Relaxed point defects in Lu2TiTa2Si4 (P41212)

Each is one defect in a periodic cell, named by the atoms that it adds and removes. Nearby atoms may have rearranged, and its site needn't be the most stable one. Unless it was free, the lattice is the bulk crystal's, which may come from another functional.

One Lu vacancy (Lu15Si32Ta16Ti8), relaxed in r2SCAN:
71
Lattice="6.939 6.939 0 -6.939 6.939 0 0 0 12.7922" pbc="T T T"
Ti -2.271 4.663 0.016
Ti 4.672 4.674 0.004
Lu 0.026 9.304 0.423
Si -2.065 7.256 0.805
Si 4.922 7.293 0.814
Si 2.011 4.369 0.882
Si 2.061 11.378 0.869
Ta -0.048 5.916 1.621
Ta -3.398 9.375 1.593
Ta 3.506 9.373 1.594
Ta -0.038 12.827 1.623
Si -5.593 7.978 2.237
Si -1.381 3.767 2.336
Si 1.415 7.9 2.33
Si -1.412 10.738 2.391
Lu 3.435 5.832 2.749
Lu -3.508 5.848 2.777
Ti -1.195 1.207 3.181
Ti -1.205 8.138 3.196
Lu 1.103 3.501 3.608
Lu 1.106 10.437 3.62
Si -3.816 8.356 3.985
Si 3.149 8.352 4.01
Si -0.972 5.524 4.057
Si -0.967 12.47 4.071
Ta -2.423 3.429 4.801
Ta -5.897 6.987 4.764
Ta 1.038 6.981 4.787
Ta -2.431 10.359 4.81
Si -4.425 4.885 5.522
Si 2.51 4.883 5.527
Si -0.319 2.06 5.57
Si -0.32 8.996 5.586
Lu -2.364 6.921 5.972
Lu 4.567 6.917 5.977
Ti -4.665 9.21 6.381
Ti 2.27 9.21 6.397
Lu -0.023 4.573 6.815
Lu -0.021 11.514 6.816
Si -4.882 6.618 7.19
Si 2.051 6.616 7.211
Si -2.059 2.511 7.258
Si -2.056 9.45 7.264
Ta 0.046 1.041 7.981
Ta -3.515 4.513 7.989
Ta 3.423 4.514 7.986
Ta 0.044 7.981 8.015
Si -1.405 5.969 8.739
Si 5.533 5.982 8.73
Si 1.417 3.142 8.767
Si 1.417 10.082 8.791
Lu -3.435 8.034 9.165
Lu 3.495 8.044 9.178
Ti 1.201 5.728 9.615
Ti 1.202 12.671 9.592
Lu -1.091 3.432 10.026
Lu -1.107 10.388 10.019
Si 0.966 1.399 10.392
Si -3.152 5.528 10.424
Si 3.789 5.522 10.416
Si 0.963 8.345 10.473
Ta 2.422 3.495 11.21
Ta -1.028 6.878 11.191
Ta 5.904 6.906 11.183
Ta 2.434 10.447 11.215
Si -2.507 8.989 11.922
Si 0.316 4.828 12.029
Si 4.465 9.001 11.959
Si 0.324 11.827 11.987
Lu -4.642 7.028 12.389
Lu 2.366 6.954 12.387

One Ti vacancy (Lu16Si32Ta16Ti7), relaxed in r2SCAN:
71
Lattice="6.939 6.939 0 -6.939 6.939 0 0 0 12.7922" pbc="T T T"
Ti -2.274 4.665 0
Lu 0 2.381 0.413
Lu -0.005 9.323 0.418
Si -2.058 7.257 0.813
Si 4.924 7.331 0.816
Si 1.971 4.389 0.905
Si 2.056 11.367 0.877
Ta -3.434 9.382 1.542
Ta -0.055 5.902 1.612
Ta 3.504 9.372 1.578
Ta -0.057 12.841 1.577
Si -5.525 7.897 2.308
Si 1.406 7.904 2.319
Si -1.429 3.796 2.393
Si -1.42 10.733 2.401
Lu 3.467 5.823 2.742
Lu -3.497 5.84 2.777
Ti -1.19 1.195 3.195
Ti -1.205 8.149 3.196
Lu 1.1 3.491 3.615
Lu 1.1 10.43 3.619
Si -3.782 8.371 3.992
Si 3.148 8.35 3.997
Si -0.962 5.529 4.067
Si -0.965 12.473 4.065
Ta -2.426 3.423 4.814
Ta -5.889 6.99 4.771
Ta 1.043 6.984 4.774
Ta -2.414 10.376 4.822
Si -4.43 4.882 5.521
Si 2.509 4.886 5.517
Si -0.321 2.05 5.592
Si -0.318 8.992 5.592
Lu -2.37 6.922 5.971
Lu 4.573 6.918 5.971
Ti 2.271 2.271 6.396
Ti 2.27 9.209 6.396
Lu -0.017 4.569 6.821
Lu -0.021 11.512 6.822
Si -4.889 6.618 7.2
Si 2.053 6.621 7.201
Si -2.057 2.509 7.271
Si -2.053 9.448 7.275
Ta 0.051 1.05 8.021
Ta -3.516 4.513 7.979
Ta 3.437 4.525 7.97
Ta 0.045 7.982 8.018
Si -1.41 5.977 8.725
Si 5.534 5.974 8.727
Si 1.432 3.157 8.8
Si 1.411 10.087 8.795
Lu -3.448 8.039 9.177
Lu 3.491 8.039 9.174
Ti -5.744 5.749 9.597
Ti 1.21 5.734 9.597
Lu -1.099 3.442 10.015
Lu -1.116 10.406 10.05
Si -3.143 5.51 10.399
Si 3.794 5.519 10.391
Si 0.958 1.414 10.484
Si 0.965 8.345 10.473
Ta -1.037 6.884 11.18
Ta 5.902 6.882 11.215
Ta 2.433 10.443 11.214
Ta 2.443 3.505 11.25
Si -2.55 8.91 11.888
Si 4.428 8.995 11.915
Si 0.318 4.881 11.979
Si 0.392 11.863 11.977
Lu -4.558 6.939 12.38
Lu 2.384 6.934 12.374

One Ta vacancy (Lu16Si32Ta15Ti8), relaxed in r2SCAN:
71
Lattice="6.939 6.939 0 -6.939 6.939 0 0 0 12.7922" pbc="T T T"
Ti -2.274 4.665 0
Ti -2.268 11.6 0.007
Lu 0.028 2.368 0.418
Lu 0.021 9.299 0.418
Si -2.054 7.254 0.807
Si 4.885 7.268 0.822
Si 2.061 4.417 0.863
Si 2.059 11.369 0.871
Ta -0.041 5.886 1.611
Ta -3.415 9.359 1.589
Ta 3.51 9.36 1.587
Ta -0.044 12.83 1.613
Si -5.524 7.901 2.317
Si 1.412 7.896 2.328
Si -1.416 3.789 2.384
Si -1.407 10.728 2.393
Lu -3.492 5.836 2.779
Lu 3.447 5.829 2.778
Ti -1.2 1.204 3.207
Ti -1.196 8.133 3.198
Lu 1.097 3.49 3.629
Lu 1.112 10.43 3.624
Si -3.786 8.361 4
Si 3.151 8.354 4.01
Si -0.969 5.53 4.073
Si -0.951 12.462 4.082
Ta -2.408 3.414 4.815
Ta -5.878 6.985 4.757
Ta 1.047 6.977 4.777
Ta -2.423 10.361 4.802
Si -4.423 4.895 5.54
Si 2.531 4.891 5.528
Si -0.293 2.034 5.608
Si -0.322 8.984 5.585
Lu -2.393 6.92 5.99
Lu 4.567 6.925 5.981
Ti -4.653 9.207 6.384
Ti 2.258 9.212 6.388
Lu -0.028 4.596 6.805
Lu -0.018 11.49 6.826
Si 2.04 6.615 7.203
Si -5.005 6.661 7.219
Si -2.089 2.484 7.256
Si -2.051 9.465 7.265
Ta -3.505 4.505 7.968
Ta 3.435 4.524 7.991
Ta 0.044 7.987 8.013
Si -1.425 5.997 8.715
Si 1.393 3.148 8.752
Si 5.564 6.037 8.76
Si 1.425 10.085 8.79
Lu -3.443 8.044 9.164
Lu 3.456 8.031 9.171
Ti 1.2 5.74 9.593
Ti 1.186 12.669 9.607
Lu -1.102 3.448 10.004
Lu -1.103 10.384 10.014
Si 0.934 1.395 10.446
Si -3.143 5.505 10.393
Si 3.802 5.51 10.4
Si 0.952 8.348 10.473
Ta 2.414 3.499 11.191
Ta -1.052 6.891 11.174
Ta 5.906 6.877 11.217
Ta 2.427 10.445 11.218
Si -2.513 9.001 11.919
Si 4.433 8.988 11.913
Si 0.32 4.883 11.972
Si 0.33 11.813 11.991
Lu -4.57 6.966 12.355
Lu 2.367 6.951 12.371

One Si vacancy (Lu16Si31Ta16Ti8), relaxed in r2SCAN:
71
Lattice="6.939 6.939 0 -6.939 6.939 0 0 0 12.7922" pbc="T T T"
Ti -2.283 4.674 0.005
Lu 0.005 9.299 0.406
Lu 0.01 2.396 0.494
Si -2.084 7.257 0.8
Si 4.895 7.259 0.795
Si 2.053 4.444 0.87
Si 2.056 11.368 0.861
Ta -0.059 5.899 1.619
Ta -3.441 9.372 1.578
Ta 3.515 9.36 1.584
Ta -0.039 12.839 1.607
Si -5.522 7.893 2.34
Si 1.408 7.902 2.322
Si -1.429 3.796 2.409
Si -1.42 10.73 2.378
Lu -3.497 5.833 2.779
Lu 3.454 5.841 2.778
Ti -1.193 1.201 3.205
Ti -1.202 8.138 3.191
Lu 1.098 3.489 3.635
Lu 1.1 10.429 3.613
Si -3.785 8.357 4.011
Si 3.153 8.354 4.008
Si -0.962 5.53 4.076
Si -0.956 12.473 4.066
Ta -2.418 3.415 4.828
Ta -5.886 6.982 4.802
Ta 1.046 6.984 4.778
Ta -2.418 10.365 4.814
Si -4.424 4.874 5.529
Si 2.521 4.889 5.522
Si -0.307 2.042 5.623
Si -0.32 8.988 5.583
Lu -2.372 6.917 5.982
Lu 4.589 6.92 5.987
Ti -4.655 9.215 6.405
Ti 2.278 9.202 6.396
Lu -0.013 4.588 6.816
Lu -0.013 11.496 6.813
Si -4.889 6.61 7.227
Si 2.064 6.625 7.206
Si -2.037 2.507 7.281
Si -2.061 9.443 7.278
Ta -3.507 4.496 7.977
Ta 3.442 4.533 7.967
Ta 0.045 7.976 8.007
Ta 0.076 1.072 8.084
Si -1.425 5.979 8.727
Si 5.555 5.973 8.717
Si 1.438 3.169 8.8
Si 1.423 10.064 8.782
Lu 3.513 8.04 9.186
Lu -3.495 8.053 9.191
Ti 1.203 5.751 9.6
Ti 1.198 12.6 9.582
Lu -1.073 3.432 10.013
Lu -1.106 10.372 10.002
Si -3.169 5.518 10.399
Si 3.819 5.53 10.407
Si 0.955 8.335 10.466
Ta 5.928 6.913 11.147
Ta 2.423 3.567 11.207
Ta -1.059 6.891 11.172
Ta 2.429 10.426 11.209
Si -2.562 8.987 11.902
Si 4.465 9.005 11.92
Si 0.308 4.886 11.982
Si 0.326 11.824 11.967
Lu -4.629 6.969 12.338
Lu 2.375 6.967 12.368
Ti 4.664 4.68 12.769
